Relaxed structures: P6/mmm ThNi2(10-11) on P-6m2 WC(10-11)

2 cells of ThNi2(10-11) on 4 of WC(10-11), with [11-2-3] along [1-10-1]; the film is strained by +4.5% and +0.6% in the plane and −3.3% along its normal. The learned potential PET-MAD placed the film on the substrate, for up to three pairs of terminations. DFT then relaxed up to 6 Å on each side of the interface, with the rest of the substrate held and the rest of the film rigid, and the same atoms of each slab alone.

The interface (28 C, 20 Ni, 10 Th and 28 W atoms), relaxed in r2SCAN+rVV10:
86
Lattice="4.3574 3.7887 0 -2.9049 7.5774 0 0 0 38.4" pbc="T T F"
C -0.003 2.945 7.35
C 2.902 2.945 7.35
C -1.455 6.734 7.35
C 1.45 6.734 7.35
W 1.455 1.397 7.636
W 0.002 5.185 7.636
W 2.907 5.185 7.636
W 1.454 8.974 7.636
C -0.001 0.858 9.192
C -1.453 4.646 9.192
C 1.452 4.646 9.192
C 0 8.435 9.192
W -0.001 3.023 9.485
W 2.904 3.023 9.485
W -1.453 6.812 9.485
W 1.452 6.812 9.485
C 1.451 2.513 11.088
C -0.001 6.301 11.088
C 2.904 6.301 11.088
C 1.451 10.09 11.088
W 0 0.901 11.392
W -1.452 4.69 11.392
W 1.452 4.69 11.392
W 0 8.479 11.392
C 0 4.182 12.971
C 2.905 4.182 12.971
C -1.452 7.971 12.971
C 1.452 7.971 12.971
W 1.452 2.566 13.284
W 0 6.355 13.284
W 2.905 6.355 13.284
W 1.452 10.143 13.284
C 0.001 9.636 14.849
C 0.002 2.057 14.858
C -1.447 5.848 14.851
C 1.457 5.851 14.857
W 0.008 4.232 15.164
W 2.905 4.232 15.163
W -1.452 8.023 15.155
W 1.456 8.025 15.16
C 1.453 3.73 16.741
C 0.007 7.526 16.726
C 2.919 7.517 16.734
C 1.455 11.307 16.735
W -1.44 5.906 17.036
W -0.003 9.691 17.04
W 0.002 2.098 17.064
W 1.468 5.895 17.068
C 1.445 1.589 18.639
C 0.032 5.42 18.621
C 2.896 5.404 18.646
C 1.476 9.189 18.605
W 0.053 7.604 18.845
W 1.451 3.742 18.932
W -1.409 3.808 18.869
W 1.434 11.315 18.886
Ni -0.698 5.842 20.448
Ni 1.337 9.144 20.576
Ni 2.828 3.398 21.036
Ni 0.303 3.721 21.188
Th 1.882 6.244 21.327
Th -1.644 8.615 21.399
Ni 0.593 8.541 22.864
Ni -0.333 2.561 23.323
Th -1.12 5.402 23.414
Th 2.51 3.551 23.708
Ni 1.675 6.631 24.032
Ni -1.635 8.402 24.087
Ni 0.988 5.01 25.614
Ni -2.643 6.904 25.614
Th -0.476 2.272 26.028
Th 0.25 7.955 26.028
Ni 2.416 3.319 26.441
Ni -1.215 5.214 26.441
Ni 1.601 1.84 28.063
Ni 2.327 7.523 28.063
Th 0.872 4.827 28.46
Th 1.598 10.51 28.46
Ni -0.585 2.081 28.989
Ni 0.141 7.764 28.989
Ni 2.927 4.372 30.599
Ni -0.704 6.267 30.599
Th 1.461 1.622 30.864
Th 2.187 7.305 30.864
Ni 0.63 4.398 31.082
Ni 1.356 10.081 31.082

The strained slab of P6/mmm ThNi2(10-11) alone (20 Ni and 10 Th atoms), relaxed in r2SCAN+rVV10:
30
Lattice="4.3574 3.7887 0 -2.9049 7.5774 0 0 0 24" pbc="T T F"
Ni 2.931 3.934 6.971
Ni -0.697 5.829 6.972
Th 2.047 6.629 7.154
Th -1.585 8.524 7.154
Ni 0.594 3.889 7.46
Ni 1.323 9.575 7.461
Ni -0.299 2.311 9.018
Ni 0.427 7.994 9.015
Th 2.62 3.424 9.54
Th -1.012 5.318 9.54
Ni 1.897 6.384 9.971
Ni -1.733 8.278 9.971
Ni 1.069 4.932 11.59
Ni -2.562 6.827 11.59
Th -0.395 2.195 12.004
Th 0.331 7.878 12.004
Ni 2.496 3.242 12.417
Ni -1.135 5.137 12.417
Ni 1.681 1.763 14.038
Ni 2.407 7.446 14.038
Th 0.953 4.75 14.436
Th 1.679 10.433 14.436
Ni -0.505 2.004 14.965
Ni 0.222 7.687 14.965
Ni 3.007 4.295 16.575
Ni -0.624 6.19 16.575
Th 1.542 1.544 16.84
Th 2.268 7.227 16.84
Ni 0.71 4.321 17.057
Ni 1.437 10.004 17.057
